Relaxed structures from a DFT study of interstitial Cu at the Ga core of the 90° Shockley partial in GaAs (F-43m)

They can include metastable forms and reference structures, such as a clean host or a free molecule. Learned potentials proposed many of the starting structures, and made any amorphous part.

The defect in the dipole's cell (As288CuGa288, charge +1), relaxed in r2SCAN:
577
Lattice="19.6274 -19.6999 0.0151 21.968 19.6999 -0.0305 0 0 16.0337" pbc="T T T"
As 20.428 -16.824 0.016
Ga 22.716 -15.991 0.022
As 15.681 -13.532 0.014
As 22.621 -13.536 0.013
Ga 18.002 -12.709 0.015
Ga 24.9 -12.672 0.011
As 10.983 -10.255 0.025
As 17.97 -10.249 0.008
As 24.877 -10.232 0.001
Ga 20.29 -9.433 0.006
As 20.326 -6.974 0.001
Ga 22.643 -6.152 -0.002
Ga 29.505 -6.201 0.016
Ga 8.591 -6.143 0.027
As 8.502 -3.686 0.034
As 29.561 -3.744 0.008
Ga 3.808 -2.864 0.022
As 18.542 -0.421 -0.006
Ga 1.097 0.418 0.031
As 35.446 2.826 0.005
As 7.626 2.923 -0.005
As 21.153 2.874 -0.012
Ga 23.484 3.71 -0.012
Ga 37.757 3.711 -0.009
As 30.605 6.104 0.031
As 16.746 6.234 -0.002
As 23.589 6.164 -0.006
Ga 19.038 7.02 -0.008
Ga 25.918 6.975 0.001
Ga 32.941 6.956 0.002
As 12.139 9.422 -0.012
As 25.949 9.435 -0.001
As 19.038 9.458 -0.001
Ga 14.436 10.213 0.025
Ga 21.334 10.277 -0.008
Ga 28.274 10.253 0.013
As 21.285 12.728 -0.01
As 28.242 12.717 -0.001
Ga 16.689 13.467 -0.011
Ga 23.587 13.548 -0.01
As 23.473 16.002 -0.018
Ga 18.847 16.8 -0.019
As 3.44 -0.413 0.095
Ga 7.824 0.46 0.08
Ga 30.59 3.619 0.084
As 14.406 12.649 0.066
Ga 31.871 -3.017 0.213
As 32.427 -0.628 0.723
As 34.719 -0.616 1.742
Cu 10.797 0.582 1.721
As 12.23 -3.596 1.905
Ga 14.648 -2.807 1.948
As 28.792 -0.476 1.945
Ga 24.333 0.426 1.927
As 10.958 2.922 1.909
As 16.982 -16.816 2.015
Ga 19.285 -15.983 2.022
As 19.17 -13.531 2.016
As 26.044 -13.497 1.998
Ga 14.474 -12.746 2.019
Ga 21.475 -12.712 2.016
As 14.469 -10.265 2.013
As 21.44 -10.258 2.008
As 28.305 -10.246 1.996
Ga 30.617 -9.502 2.003
Ga 9.817 -9.4 2.035
Ga 16.802 -9.434 2.015
Ga 23.741 -9.431 2.009
As 30.606 -7.078 2.006
As 16.843 -6.964 2.015
As 23.77 -6.98 2.002
As 9.825 -6.91 2.028
Ga 19.18 -6.153 2.006
Ga 26.075 -6.176 1.999
Ga 12.175 -6.076 1.961
As 5.026 -3.667 2.033
As 19.308 -3.692 2.008
As 26.168 -3.72 1.993
Ga 35.105 -3.035 2.007
Ga 21.646 -2.859 1.994
Ga 28.471 -2.933 2.009
As 15.07 -0.364 1.977
As 21.978 -0.412 1.976
Ga 17.418 0.421 1.983
Ga 39.267 0.432 1.975
As 4.235 2.873 2.01
As 17.727 2.873 1.998
As 24.643 2.872 1.982
Ga 34.157 3.573 2.01
Ga 20.035 3.7 1.998
Ga 27.015 3.669 1.994
Ga 6.482 3.766 1.991
Ga 13.219 3.785 1.974
As 27.092 6.137 1.999
As 34.103 6.073 1.997
As 13.27 6.214 1.996
As 20.135 6.157 1.998
Ga 29.439 6.94 2.042
Ga 8.698 7.028 1.969
Ga 15.574 6.982 2.005
Ga 22.444 6.989 2
As 15.582 9.418 2.023
As 22.476 9.447 1.999
As 29.463 9.426 2.017
Ga 17.873 10.241 2.005
Ga 24.791 10.272 2.002
As 17.831 12.688 2.005
As 24.762 12.733 1.998
Ga 20.116 13.524 1.996
Ga 27.08 13.569 2.007
As 20.002 15.977 1.985
Ga 22.282 16.816 1.984
As 21.951 19.272 1.992
Ga 32.891 -6.301 2.113
Ga 7.349 -2.797 2.079
Ga 4.645 0.426 2.083
As 31.711 2.771 2.137
As 32.854 -3.871 2.237
As 7.041 -0.335 2.236
Ga 31.034 0.397 2.452
As 11.64 -0.385 3.68
As 38.07 -0.431 3.916
Ga 27.648 0.404 3.899
Ga 35.688 0.415 3.88
Ga 9.865 3.815 3.949
As 20.439 -16.823 4.024
Ga 22.729 -15.993 4.032
As 15.678 -13.544 4.018
As 22.619 -13.544 4.02
Ga 18 -12.717 4.018
Ga 24.907 -12.718 4.019
As 10.983 -10.267 4.032
As 17.973 -10.258 4.013
As 24.866 -10.273 4.011
Ga 27.159 -9.474 4.006
Ga 13.307 -9.396 4.011
Ga 20.292 -9.44 4.011
As 20.329 -6.983 4.005
As 27.159 -7.043 4.006
As 13.325 -6.909 3.995
Ga 29.468 -6.334 4.01
Ga 22.642 -6.155 4.004
Ga 15.675 -6.099 4.007
Ga 8.665 -6.016 4.038
As 29.461 -3.92 3.997
As 36.235 -3.768 4.031
As 22.762 -3.7 3.995
As 15.762 -3.624 4.004
Ga 3.78 -2.88 4.025
Ga 25.077 -2.88 3.994
Ga 11.16 -2.759 3.968
Ga 18.149 -2.845 3.999
As 3.437 -0.425 4.028
As 18.475 -0.398 4.024
As 25.35 -0.426 3.966
Ga 1.12 0.422 4
Ga 13.934 0.41 4.002
Ga 20.844 0.423 3.992
As 28.153 2.827 4.021
As 14.279 2.866 3.964
As 21.159 2.871 3.996
As 35.417 2.857 3.997
As 7.583 3 4.004
Ga 16.58 3.685 3.993
Ga 23.492 3.702 3.989
Ga 37.755 3.699 3.982
As 16.681 6.138 4.006
As 9.85 6.241 3.957
As 23.599 6.163 3.997
Ga 32.943 6.941 4.011
Ga 12.143 7.017 3.997
Ga 18.983 6.962 3.999
Ga 25.929 6.985 4
As 12.133 9.443 4.006
As 19.012 9.413 4.004
As 25.97 9.454 4.002
Ga 14.441 10.196 4.035
Ga 21.31 10.25 4.003
Ga 28.3 10.294 4.013
As 21.271 12.705 4
As 28.301 12.777 4.005
Ga 16.688 13.482 4.017
Ga 23.571 13.53 3.998
As 23.452 15.985 3.99
Ga 18.849 16.818 3.981
As 8.685 -3.511 4.05
Ga 30.573 3.61 4.132
As 30.599 6.095 4.074
As 14.423 12.624 4.076
Ga 31.669 -3.044 4.241
Ga 8.084 0.616 4.344
As 31.155 -0.64 4.768
Ga 10.307 0.571 5.429
As 28.853 -0.625 5.757
As 34.775 -0.482 5.928
Ga 39.243 0.419 5.93
As 10.941 2.913 5.928
As 16.96 -16.825 6.02
Ga 19.271 -15.996 6.025
As 19.162 -13.541 6.025
As 26.045 -13.505 6.034
Ga 14.511 -12.705 6.022
Ga 21.469 -12.723 6.025
As 21.433 -10.268 6.018
As 28.31 -10.261 6.008
As 14.487 -10.238 6.011
Ga 30.612 -9.486 6.027
Ga 9.817 -9.401 6.035
Ga 16.815 -9.419 6.011
Ga 23.734 -9.445 6.013
As 30.604 -7.057 6.036
As 16.851 -6.956 5.997
As 23.757 -6.996 6.01
As 9.825 -6.912 6.037
Ga 26.062 -6.209 6.013
Ga 12.173 -6.071 6.023
Ga 19.185 -6.148 6.003
As 26.13 -3.763 6.007
As 4.99 -3.707 6.023
As 19.311 -3.692 5.99
As 12.225 -3.591 6.029
Ga 28.427 -3.029 5.982
Ga 21.648 -2.862 5.995
Ga 35.077 -2.945 6.017
Ga 7.293 -2.822 6.029
Ga 14.626 -2.783 6.043
As 21.97 -0.415 5.988
Ga 17.301 0.419 6.036
Ga 24.296 0.437 5.981
As 4.235 2.875 6.023
As 17.695 2.862 5.999
As 24.624 2.88 6.001
Ga 13.225 3.722 5.975
Ga 20.014 3.688 5.994
Ga 26.98 3.697 5.997
Ga 34.236 3.689 6.039
Ga 6.498 3.756 6.028
As 20.124 6.146 6.002
As 13.259 6.167 5.988
As 27.08 6.157 6.012
As 34.157 6.151 6.014
Ga 8.708 7.003 5.979
Ga 15.558 6.961 6.013
Ga 22.436 6.975 6
Ga 29.423 6.969 6.049
As 15.576 9.401 6.035
As 22.469 9.432 6.004
As 29.457 9.445 6.025
Ga 17.87 10.221 6.008
Ga 24.783 10.253 6.005
As 17.838 12.666 6.008
As 24.747 12.712 6.001
Ga 20.116 13.528 6.002
Ga 27.062 13.539 6.002
As 20.002 15.986 5.99
Ga 22.284 16.824 5.993
As 21.966 19.283 5.968
Ga 32.898 -6.292 6.09
As 6.73 -0.413 6.115
As 14.9 -0.329 6.131
Ga 4.456 0.412 6.068
As 32.866 -3.859 6.171
As 31.911 2.823 6.151
Ga 32.55 0.441 6.459
As 10.165 -0.409 7.709
Ga 10.809 -2.796 7.931
As 25.51 -0.422 7.918
Ga 27.903 0.418 7.888
Ga 35.927 0.39 7.883
Ga 9.871 3.77 7.942
As 20.431 -16.825 8.033
Ga 22.722 -15.995 8.034
As 15.681 -13.534 8.03
As 22.625 -13.539 8.03
Ga 18.001 -12.709 8.028
Ga 24.907 -12.68 8.024
As 10.983 -10.255 8.043
As 17.97 -10.248 8.019
As 24.88 -10.238 8.02
Ga 27.187 -9.451 8.017
Ga 13.317 -9.425 8.021
Ga 20.289 -9.433 8.019
As 13.359 -6.954 7.999
As 20.325 -6.975 8.011
As 27.204 -7.001 8.02
Ga 22.642 -6.152 8.011
Ga 29.504 -6.204 8.032
Ga 8.591 -6.128 8.04
Ga 15.704 -6.14 8.009
As 36.226 -3.796 8.004
As 8.496 -3.672 8.044
As 15.831 -3.682 7.993
As 22.766 -3.692 8.001
As 29.561 -3.747 8.026
Ga 3.8 -2.872 8.037
Ga 18.19 -2.866 8.001
Ga 25.085 -2.863 8
As 18.527 -0.421 7.978
As 38.221 -0.438 7.968
Ga 1.087 0.415 8.043
Ga 20.852 0.424 7.978
As 35.446 2.825 8.022
As 7.63 2.874 8.012
As 21.146 2.871 8
As 28.191 2.856 7.977
As 14.363 2.998 8
Ga 23.478 3.708 8.001
Ga 37.757 3.71 8.007
Ga 16.646 3.752 8.005
As 30.605 6.104 8.048
As 9.846 6.2 7.976
As 16.715 6.185 8.015
As 23.585 6.162 8.009
Ga 12.142 6.983 7.989
Ga 19.009 6.992 8.008
Ga 25.915 6.974 8.016
Ga 32.941 6.956 8.019
As 12.135 9.411 8.002
As 19.025 9.437 8.016
As 25.948 9.434 8.015
Ga 14.431 10.205 8.039
Ga 21.322 10.263 8.009
Ga 28.273 10.255 8.029
As 21.278 12.717 8.007
As 28.243 12.719 8.015
Ga 16.687 13.463 8.005
Ga 23.58 13.54 8.006
As 23.466 15.995 7.999
Ga 18.846 16.798 7.997
As 3.422 -0.422 8.098
Ga 7.88 0.393 8.096
Ga 30.59 3.619 8.1
As 14.403 12.643 8.082
Ga 31.871 -3.018 8.23
Ga 13.884 0.613 8.235
As 32.427 -0.629 8.74
Ga 11.662 0.584 9.325
As 34.719 -0.618 9.759
As 12.245 -3.577 9.878
Ga 24.345 0.428 9.929
As 10.999 2.909 9.919
As 16.98 -16.817 10.031
Ga 19.283 -15.982 10.035
As 19.168 -13.531 10.03
As 26.048 -13.508 10.017
Ga 14.474 -12.749 10.036
Ga 21.472 -12.711 10.028
As 14.471 -10.269 10.029
As 21.438 -10.257 10.022
As 28.313 -10.282 10.02
Ga 30.614 -9.508 10.015
Ga 16.804 -9.438 10.027
Ga 23.739 -9.43 10.022
As 30.604 -7.082 10.022
As 16.846 -6.97 10.022
As 23.768 -6.978 10.017
As 9.83 -6.9 10.04
Ga 19.182 -6.156 10.017
Ga 26.072 -6.173 10.013
Ga 12.181 -6.062 9.966
As 19.316 -3.696 10.01
As 26.165 -3.717 10.007
Ga 35.103 -3.036 10.023
Ga 21.652 -2.859 10.003
Ga 28.469 -2.933 10.025
Ga 14.689 -2.811 9.979
As 28.788 -0.476 9.959
As 15.219 -0.397 10.017
As 21.997 -0.412 9.964
Ga 17.513 0.416 10.015
Ga 39.263 0.431 9.992
As 4.235 2.871 10.028
As 17.728 2.872 10.006
As 24.648 2.874 9.992
Ga 34.156 3.572 10.026
Ga 20.033 3.702 10.008
Ga 27.018 3.672 10.008
Ga 6.488 3.755 9.979
Ga 13.232 3.828 9.98
As 27.094 6.14 10.014
As 34.103 6.072 10.014
As 13.278 6.242 10.013
As 20.135 6.156 10.012
Ga 8.715 6.98 9.987
Ga 15.584 6.99 10.019
Ga 22.443 6.988 10.014
As 15.584 9.422 10.038
As 22.475 9.445 10.015
As 29.466 9.43 10.033
Ga 17.874 10.242 10.021
Ga 24.789 10.269 10.018
As 17.831 12.688 10.022
As 24.758 12.729 10.014
Ga 20.115 13.523 10.012
Ga 27.075 13.561 10.022
As 20 15.976 10.002
Ga 22.279 16.815 10.001
As 21.946 19.271 10.008
Ga 9.819 -9.393 10.051
Ga 32.889 -6.304 10.128
As 5.015 -3.678 10.051
Ga 7.336 -2.814 10.09
Ga 4.601 0.42 10.087
Ga 29.441 6.943 10.057
As 6.971 -0.363 10.214
As 31.71 2.77 10.153
As 32.852 -3.873 10.254
Ga 31.032 0.397 10.467
As 11.796 -0.374 11.659
Ga 11.198 -2.768 11.939
As 38.07 -0.43 11.935
Ga 27.646 0.406 11.915
Ga 35.688 0.414 11.897
Ga 9.857 3.736 11.924
As 20.434 -16.822 12.039
Ga 22.722 -15.989 12.043
As 15.678 -13.545 12.036
As 22.613 -13.54 12.034
Ga 17.999 -12.718 12.034
Ga 24.901 -12.715 12.026
As 10.985 -10.265 12.046
As 17.972 -10.259 12.029
As 24.863 -10.271 12.024
Ga 27.158 -9.474 12.012
Ga 13.309 -9.397 12.024
Ga 20.29 -9.44 12.027
As 20.328 -6.982 12.021
As 27.157 -7.043 12.017
As 13.332 -6.908 12
Ga 29.466 -6.334 12.025
Ga 22.641 -6.152 12.019
Ga 15.69 -6.123 12.023
As 29.459 -3.919 12.013
As 36.234 -3.768 12.047
As 15.801 -3.657 12.015
As 22.761 -3.696 12.01
Ga 3.778 -2.883 12.043
Ga 18.185 -2.857 12.014
Ga 25.076 -2.874 12.008
As 3.419 -0.428 12.045
As 18.599 -0.417 12.02
As 25.347 -0.421 11.981
Ga 1.107 0.422 12.019
Ga 14.102 0.419 12.007
Ga 20.928 0.425 12.002
As 28.153 2.828 12.037
As 14.307 2.888 11.969
As 21.179 2.877 12.002
As 35.416 2.857 12.014
As 7.559 2.999 12.033
Ga 16.609 3.697 12.006
Ga 23.506 3.709 12.001
Ga 37.754 3.698 11.998
As 16.694 6.148 12.021
As 9.869 6.182 11.996
As 23.608 6.169 12.011
Ga 32.943 6.942 12.027
Ga 12.145 7.024 12.01
Ga 18.995 6.969 12.016
Ga 25.936 6.991 12.015
As 12.127 9.447 12.022
As 19.017 9.419 12.02
As 25.975 9.46 12.017
Ga 14.44 10.196 12.049
Ga 21.314 10.253 12.019
Ga 28.306 10.3 12.029
As 21.272 12.707 12.016
As 28.308 12.785 12.02
Ga 16.687 13.482 12.033
Ga 23.572 13.531 12.015
As 23.451 15.984 12.008
Ga 18.848 16.818 11.998
Ga 8.676 -6.007 12.051
As 8.701 -3.492 12.059
Ga 30.573 3.611 12.148
As 30.599 6.096 12.09
As 14.421 12.623 12.092
Ga 31.668 -3.044 12.257
Ga 7.929 0.604 12.286
As 31.152 -0.64 12.785
Ga 10.186 0.511 13.235
As 28.85 -0.624 13.774
As 34.775 -0.481 13.945
As 16.958 -16.825 14.037
Ga 19.269 -15.995 14.043
As 19.16 -13.54 14.042
As 26.037 -13.489 14.047
Ga 14.511 -12.704 14.039
Ga 21.466 -12.72 14.042
As 21.431 -10.266 14.035
As 28.308 -10.253 14.014
As 14.488 -10.237 14.027
Ga 30.611 -9.482 14.046
Ga 9.822 -9.397 14.05
Ga 16.818 -9.425 14.032
Ga 23.731 -9.442 14.027
As 16.856 -6.964 14.022
As 23.755 -6.993 14.025
Ga 19.19 -6.153 14.024
Ga 26.059 -6.204 14.024
Ga 12.188 -6.07 14.027
As 26.127 -3.758 14.022
As 4.998 -3.701 14.039
As 19.322 -3.696 14.016
As 12.258 -3.576 14.022
Ga 28.425 -3.028 13.999
Ga 21.658 -2.86 14.018
Ga 35.077 -2.944 14.034
Ga 7.309 -2.827 14.048
Ga 14.684 -2.819 14.048
As 15.137 -0.379 14.044
As 21.991 -0.413 14.025
Ga 17.477 0.426 14.013
Ga 24.311 0.44 14.009
Ga 39.243 0.42 13.95
As 4.223 2.882 14.038
As 10.99 2.893 14.041
As 17.739 2.88 14.007
As 24.628 2.884 14.019
Ga 20.05 3.701 14.004
Ga 26.983 3.699 14.015
Ga 13.291 3.783 13.978
As 13.272 6.21 14.005
As 20.142 6.158 14.018
As 27.083 6.16 14.029
As 34.157 6.151 14.03
Ga 8.7 7.013 13.98
Ga 15.58 6.981 14.025
Ga 22.451 6.983 14.015
As 22.477 9.44 14.021
As 29.461 9.449 14.041
Ga 17.878 10.231 14.024
Ga 24.791 10.259 14.021
As 17.841 12.674 14.025
As 24.753 12.718 14.018
Ga 20.119 13.533 14.018
Ga 27.068 13.543 14.017
As 20.004 15.989 14.007
Ga 22.285 16.827 14.011
As 21.967 19.286 13.992
As 30.603 -7.054 14.052
As 9.834 -6.904 14.051
Ga 32.899 -6.29 14.106
As 6.711 -0.411 14.139
Ga 4.433 0.42 14.08
Ga 34.236 3.69 14.056
Ga 6.476 3.778 14.055
Ga 29.426 6.972 14.066
As 15.582 9.417 14.051
As 32.865 -3.857 14.187
As 31.91 2.823 14.168
Ga 32.549 0.441 14.475
As 10.054 -0.561 15.632
Ga 11.841 1.044 15.649
As 25.51 -0.422 15.949
Ga 27.903 0.418 15.911
Ga 35.926 0.391 15.901
Ga 13.317 -9.422 16.036
Ga 27.182 -9.438 16.024
As 27.202 -6.991 16.03
As 13.357 -6.948 16.017
Ga 15.705 -6.146 16.031
As 36.226 -3.793 16.021
As 15.839 -3.687 16.027
As 22.766 -3.692 16.027
Ga 10.854 -2.893 15.967
Ga 18.2 -2.867 16.024
Ga 25.086 -2.864 16.022
As 38.221 -0.436 15.987
Ga 20.865 0.426 16.016
Ga 14.198 0.704 16.005
As 28.19 2.856 15.997
As 14.46 3.106 16.012
Ga 16.742 3.816 16.021
Ga 9.854 3.854 16.02
As 9.836 6.265 15.986
Ga 12.147 6.997 16.019
